Relaxed structures: P-6m2 LiPd(0001) on Fm-3m InTe(100)

15 cells of LiPd(0001) on 5 of InTe(100), with [5-720] along [01-3]; the film is strained by +0.4% and −3.4% in the plane and +0.7% along its normal. The learned potential PET-MAD placed the film on the substrate, for up to three pairs of terminations. DFT then relaxed up to 6 Å on each side of the interface, with the rest of the substrate held and the rest of the film rigid, and the same atoms of each slab alone.

The interface (20 In, 45 Li, 45 Pd and 20 Te atoms), relaxed in r2SCAN+rVV10:
130
Lattice="4.3823 8.7645 0 -8.7645 4.3823 0 0 0 35.84" pbc="T T F"
Te -4.385 4.377 6.918
Te -0.003 4.377 6.918
Te -4.385 8.76 6.918
Te -0.003 8.76 6.918
Te 4.38 8.76 6.918
In -2.194 2.183 7.203
In -6.577 6.565 7.203
In -2.194 6.565 7.203
In 2.188 6.565 7.203
In -2.194 10.947 7.203
In -4.381 4.377 10.03
In 0.001 4.377 10.03
In -4.381 8.759 10.03
In 0.001 8.759 10.03
In -4.381 13.142 10.03
Te -2.191 2.188 10.215
Te -6.574 6.57 10.215
Te -2.191 6.57 10.215
Te 2.191 6.57 10.215
Te -2.191 10.952 10.215
In -2.171 10.994 13.246
In -2.198 2.18 13.269
In 2.154 6.513 13.287
In -6.587 6.551 13.261
In -2.156 6.624 13.265
Te -4.301 4.424 13.436
Te 4.31 8.728 13.431
Te -4.366 8.773 13.391
Te -0.066 4.346 13.527
Te 0.038 8.786 13.503
In -4.324 4.487 16.322
In 4.349 8.701 16.314
In -4.352 8.79 16.265
In -0.075 4.275 16.444
Te -6.564 6.564 16.432
In 0.014 8.836 16.422
Te -2.154 11.027 16.387
Te -2.128 6.699 16.526
Te -2.221 2.156 16.603
Te 2.101 6.445 16.573
Li -6.664 4.274 18.404
Li -4.094 10.978 18.421
Li -4.853 6.265 18.564
Li -5.817 8.924 18.594
Li -3.122 8.282 18.68
Li -0.598 0.608 18.841
Li 1.215 2.558 18.828
Li -4.001 3.512 18.792
Li -0.58 7.655 18.79
Li 1.193 9.773 18.842
Li -1.413 10.306 18.799
Li -1.312 3.173 18.872
Li 0.481 5.28 18.86
Li -2.294 5.581 18.851
Li 2.155 7.303 18.982
Pd -5.594 3.153 20.735
Pd -6.449 5.756 20.721
Pd -4.712 7.813 20.695
Pd -2.971 9.865 20.714
Pd -3.82 12.487 20.673
Pd -2.936 2.574 20.835
Pd 1.45 4.038 20.811
Pd -3.838 5.188 20.761
Pd -2.084 7.241 20.801
Pd -0.323 9.286 20.809
Pd -5.562 10.44 20.779
Pd -0.297 1.998 20.855
Pd -1.175 4.632 20.859
Pd 0.563 6.685 20.875
Pd 2.326 8.733 20.89
Li -6.675 4.263 22.828
Li -4.917 6.313 22.833
Li -3.171 8.358 22.839
Li -1.422 10.395 22.846
Li -4.034 10.996 22.829
Li -0.505 0.436 22.88
Li 1.247 2.497 22.872
Li -1.419 3.079 22.904
Li -4.053 3.671 22.857
Li 0.347 5.118 22.902
Li -2.303 5.713 22.877
Li 2.108 7.153 22.899
Li -0.554 7.765 22.892
Li -5.778 8.93 22.857
Li 1.199 9.807 22.902
Pd -0.304 1.993 24.922
Pd -2.933 2.577 24.922
Pd -5.563 3.161 24.922
Pd 1.449 4.038 24.922
Pd -1.181 4.622 24.922
Pd -3.81 5.206 24.922
Pd -6.439 5.791 24.922
Pd 0.572 6.667 24.922
Pd -2.057 7.252 24.922
Pd -4.686 7.836 24.922
Pd 2.325 8.712 24.922
Pd -0.304 9.296 24.922
Pd -2.933 9.881 24.922
Pd -5.563 10.465 24.922
Pd -3.81 12.51 24.922
Li -0.541 0.445 27.019
Li 1.211 2.49 27.019
Li -1.418 3.074 27.019
Li -4.047 3.659 27.019
Li -6.677 4.243 27.019
Li 0.335 5.119 27.019
Li -2.294 5.704 27.019
Li -4.924 6.288 27.019
Li 2.088 7.164 27.019
Li -0.542 7.749 27.019
Li -3.171 8.333 27.019
Li -5.8 8.917 27.019
Li 1.211 9.794 27.019
Li -1.418 10.378 27.019
Li -4.047 10.962 27.019
Pd -0.303 1.988 29.009
Pd -2.932 2.572 29.009
Pd -5.561 3.156 29.009
Pd 1.45 4.033 29.009
Pd -1.179 4.617 29.009
Pd -3.808 5.201 29.009
Pd -6.438 5.786 29.009
Pd 0.574 6.662 29.009
Pd -2.055 7.246 29.009
Pd -4.685 7.831 29.009
Pd 2.327 8.707 29.009
Pd -0.302 9.291 29.009
Pd -2.932 9.876 29.009
Pd -5.561 10.46 29.009
Pd -3.808 12.505 29.009

The strained slab of P-6m2 LiPd(0001) alone (45 Li and 45 Pd atoms), relaxed in r2SCAN+rVV10:
90
Lattice="4.3823 8.7645 0 -8.7645 4.3823 0 0 0 24" pbc="T T F"
Li -0.532 0.46 6.845
Li 1.221 2.505 6.844
Li -1.408 3.089 6.844
Li -4.038 3.673 6.843
Li -6.667 4.257 6.845
Li 0.344 5.135 6.843
Li -2.285 5.719 6.844
Li -4.915 6.303 6.843
Li 2.097 7.18 6.846
Li -0.532 7.764 6.844
Li -3.162 8.348 6.844
Li -5.791 8.933 6.844
Li 1.222 9.809 6.846
Li -1.408 10.393 6.845
Li -4.038 10.977 6.844
Pd -0.322 1.991 8.815
Pd -2.952 2.576 8.815
Pd -5.581 3.16 8.815
Pd 1.431 4.037 8.815
Pd -1.199 4.621 8.815
Pd -3.828 5.205 8.814
Pd -6.457 5.789 8.815
Pd 0.554 6.666 8.815
Pd -2.075 7.25 8.815
Pd -4.704 7.834 8.815
Pd 2.307 8.711 8.817
Pd -0.322 9.295 8.816
Pd -2.951 9.879 8.815
Pd -5.581 10.464 8.816
Pd -3.828 12.509 8.816
Li -0.537 0.46 10.916
Li 1.216 2.505 10.916
Li -1.413 3.089 10.916
Li -4.043 3.674 10.916
Li -6.672 4.258 10.916
Li 0.34 5.134 10.916
Li -2.29 5.718 10.916
Li -4.919 6.303 10.916
Li 2.092 7.179 10.916
Li -0.537 7.764 10.916
Li -3.166 8.348 10.916
Li -5.795 8.932 10.916
Li 1.216 9.809 10.916
Li -1.413 10.393 10.916
Li -4.043 10.977 10.916
Pd -0.312 1.997 12.975
Pd -2.941 2.581 12.975
Pd -5.571 3.165 12.975
Pd 1.441 4.042 12.975
Pd -1.188 4.626 12.975
Pd -3.818 5.211 12.975
Pd -6.447 5.795 12.975
Pd 0.564 6.671 12.975
Pd -2.065 7.256 12.975
Pd -4.694 7.84 12.975
Pd 2.317 8.716 12.975
Pd -0.312 9.301 12.975
Pd -2.941 9.885 12.975
Pd -5.571 10.469 12.975
Pd -3.818 12.514 12.975
Li -0.549 0.449 15.072
Li 1.204 2.494 15.072
Li -1.426 3.079 15.072
Li -4.055 3.663 15.072
Li -6.685 4.247 15.072
Li 0.327 5.124 15.072
Li -2.302 5.708 15.072
Li -4.932 6.292 15.072
Li 2.08 7.169 15.072
Li -0.549 7.753 15.072
Li -3.179 8.337 15.072
Li -5.808 8.921 15.072
Li 1.203 9.798 15.072
Li -1.426 10.382 15.072
Li -4.055 10.967 15.072
Pd -0.31 1.992 17.062
Pd -2.94 2.576 17.062
Pd -5.569 3.16 17.062
Pd 1.442 4.037 17.062
Pd -1.187 4.621 17.062
Pd -3.816 5.206 17.062
Pd -6.446 5.79 17.062
Pd 0.566 6.666 17.062
Pd -2.063 7.251 17.062
Pd -4.693 7.835 17.062
Pd 2.319 8.711 17.062
Pd -0.31 9.296 17.062
Pd -2.94 9.88 17.062
Pd -5.569 10.464 17.062
Pd -3.816 12.509 17.062

The interface (20 In, 45 Li, 45 Pd and 20 Te atoms), relaxed in r2SCAN+rVV10:
130
Lattice="4.3823 8.7645 0 -8.7645 4.3823 0 0 0 35.84" pbc="T T F"
Te -4.385 4.377 6.927
Te -0.003 4.377 6.927
Te -4.385 8.76 6.927
Te -0.003 8.76 6.927
Te 4.38 8.76 6.927
In -2.194 2.183 7.211
In -6.577 6.565 7.211
In -2.194 6.565 7.211
In 2.188 6.565 7.211
In -2.194 10.947 7.211
In -4.381 4.377 10.039
In 0.001 4.377 10.039
In -4.381 8.759 10.039
In 0.001 8.759 10.039
In -4.381 13.142 10.039
Te -2.191 2.188 10.223
Te -6.574 6.57 10.223
Te -2.191 6.57 10.223
Te 2.191 6.57 10.223
Te -2.191 10.952 10.223
Te -4.387 4.386 13.165
In -2.192 6.594 13.23
In 2.186 6.579 13.218
Te 0.005 8.771 13.25
In -2.203 10.944 13.231
In -2.183 2.186 13.26
Te -0.01 4.406 13.256
In -6.588 6.587 13.269
Te -4.399 8.77 13.253
Te -4.383 13.135 13.259
In -4.386 4.395 16.207
Te -2.193 6.639 16.162
Te 2.18 6.596 16.175
Te -2.199 10.92 16.167
Te -2.16 2.263 16.276
Te -6.616 6.547 16.299
In -0.063 4.502 16.369
In -4.438 8.74 16.43
In 0.051 8.838 16.42
In -4.334 13.069 16.378
Pd -0.875 1.219 18.605
Pd 0.872 3.265 18.621
Pd 2.649 5.304 18.608
Pd 1.729 7.952 18.601
Pd -3.552 1.806 18.693
Pd -1.769 3.877 18.683
Pd -7.002 4.983 18.696
Pd -5.223 7.052 18.688
Pd -0.016 5.923 18.778
Pd -4.38 11.715 18.811
Pd -4.384 4.423 18.869
Pd -2.631 6.471 18.879
Pd -0.915 8.522 18.927
Pd -3.495 9.102 18.943
Pd -1.766 11.146 18.88
Li 0.643 1.718 20.721
Li -1.989 2.333 20.72
Li -0.215 4.358 20.75
Li 1.553 6.428 20.722
Li -6.351 8.168 20.712
Li 3.275 8.479 20.74
Li -5.512 5.551 20.817
Li 0.673 9.033 20.791
Li -2.867 12.264 20.844
Li -4.606 2.858 20.872
Li -2.82 4.927 20.867
Li -1.106 6.965 20.893
Li -3.744 7.545 20.886
Li -1.976 9.645 20.942
Li -4.643 10.196 20.853
Pd -0.89 1.222 22.872
Pd -3.509 1.802 22.915
Pd 0.867 3.26 22.868
Pd -1.757 3.84 22.911
Pd -4.395 4.44 22.916
Pd -7.029 5.029 22.914
Pd 2.609 5.308 22.898
Pd -0.002 5.886 22.91
Pd -5.279 7.069 22.919
Pd 1.746 7.934 22.891
Pd -0.878 8.523 22.944
Pd -3.522 9.112 22.947
Pd -4.401 11.743 22.912
Pd -2.639 6.478 22.956
Pd -1.765 11.166 22.961
Li 0.644 1.73 24.982
Li -1.985 2.314 24.982
Li -4.614 2.898 24.982
Li -0.232 4.359 24.982
Li -2.861 4.943 24.982
Li -5.491 5.528 24.982
Li 1.521 6.404 24.982
Li -1.109 6.988 24.982
Li -3.738 7.573 24.982
Li -6.367 8.157 24.982
Li 3.274 8.449 24.982
Li 0.644 9.033 24.982
Li -1.985 9.618 24.982
Li -4.614 10.202 24.982
Li -2.861 12.247 24.982
Pd -0.888 1.216 27.047
Pd -3.518 1.801 27.047
Pd 0.865 3.261 27.047
Pd -1.765 3.846 27.047
Pd -4.394 4.43 27.047
Pd -7.024 5.014 27.047
Pd 2.618 5.306 27.047
Pd -0.012 5.891 27.047
Pd -2.641 6.475 27.047
Pd -5.271 7.059 27.047
Pd 1.741 7.936 27.047
Pd -0.888 8.52 27.047
Pd -3.518 9.104 27.047
Pd -1.765 11.15 27.047
Pd -4.394 11.734 27.047
Li 0.642 1.725 28.98
Li -1.987 2.309 28.98
Li -4.616 2.893 28.98
Li -0.234 4.354 28.98
Li -2.863 4.938 28.98
Li -5.493 5.523 28.98
Li 1.519 6.399 28.98
Li -1.111 6.983 28.98
Li -3.74 7.568 28.98
Li -6.369 8.152 28.98
Li 3.272 8.444 28.98
Li 0.643 9.028 28.98
Li -1.987 9.613 28.98
Li -4.616 10.197 28.98
Li -2.863 12.242 28.98

The strained slab of P-6m2 LiPd(0001) alone (45 Li and 45 Pd atoms), relaxed in r2SCAN+rVV10:
90
Lattice="4.3823 8.7645 0 -8.7645 4.3823 0 0 0 24" pbc="T T F"
Pd -0.875 1.232 6.872
Pd -3.504 1.816 6.872
Pd 0.878 3.278 6.872
Pd -1.752 3.861 6.872
Pd -4.381 4.446 6.872
Pd -7.01 5.03 6.871
Pd 2.631 5.323 6.872
Pd 0.001 5.907 6.872
Pd -2.628 6.491 6.872
Pd -5.258 7.075 6.872
Pd 1.755 7.952 6.872
Pd -0.875 8.536 6.872
Pd -3.504 9.12 6.872
Pd -1.751 11.165 6.872
Pd -4.381 11.749 6.871
Li 0.643 1.739 8.865
Li -1.986 2.322 8.866
Li -4.616 2.906 8.865
Li -0.236 4.368 8.866
Li -2.865 4.951 8.865
Li -5.494 5.536 8.865
Li 1.518 6.413 8.866
Li -1.112 6.997 8.866
Li -3.742 7.58 8.865
Li -6.371 8.168 8.865
Li 3.273 8.457 8.866
Li 0.643 9.042 8.865
Li -1.988 9.625 8.866
Li -4.616 10.211 8.866
Li -2.863 12.255 8.865
Pd -0.886 1.23 11.011
Pd -3.516 1.814 11.011
Pd 0.866 3.275 11.011
Pd -1.763 3.859 11.011
Pd -4.392 4.444 11.011
Pd -7.022 5.028 11.011
Pd 2.619 5.32 11.012
Pd -0.01 5.904 11.012
Pd -2.639 6.489 11.011
Pd -5.269 7.073 11.011
Pd 1.743 7.949 11.012
Pd -0.886 8.534 11.012
Pd -3.516 9.118 11.011
Pd -1.763 11.163 11.011
Pd -4.392 11.747 11.011
Li 0.639 1.738 13.068
Li -1.99 2.322 13.068
Li -4.62 2.907 13.068
Li -0.237 4.368 13.068
Li -2.867 4.952 13.068
Li -5.496 5.536 13.068
Li 1.516 6.413 13.068
Li -1.114 6.997 13.068
Li -3.743 7.581 13.068
Li -6.373 8.166 13.068
Li 3.268 8.458 13.068
Li 0.639 9.042 13.068
Li -1.99 9.626 13.068
Li -4.62 10.211 13.068
Li -2.867 12.256 13.068
Pd -0.894 1.225 15.133
Pd -3.523 1.809 15.133
Pd 0.859 3.27 15.133
Pd -1.77 3.854 15.133
Pd -4.399 4.439 15.133
Pd -7.029 5.023 15.133
Pd 2.612 5.315 15.133
Pd -0.017 5.899 15.133
Pd -2.647 6.484 15.133
Pd -5.276 7.068 15.133
Pd 1.736 7.944 15.133
Pd -0.894 8.529 15.133
Pd -3.523 9.113 15.133
Pd -1.77 11.158 15.133
Pd -4.399 11.742 15.133
Li 0.637 1.733 17.065
Li -1.992 2.318 17.065
Li -4.622 2.902 17.065
Li -0.239 4.363 17.065
Li -2.869 4.947 17.065
Li -5.498 5.531 17.065
Li 1.514 6.408 17.065
Li -1.116 6.992 17.065
Li -3.745 7.576 17.065
Li -6.375 8.161 17.065
Li 3.267 8.453 17.065
Li 0.637 9.037 17.065
Li -1.992 9.621 17.065
Li -4.622 10.206 17.065
Li -2.869 12.251 17.065
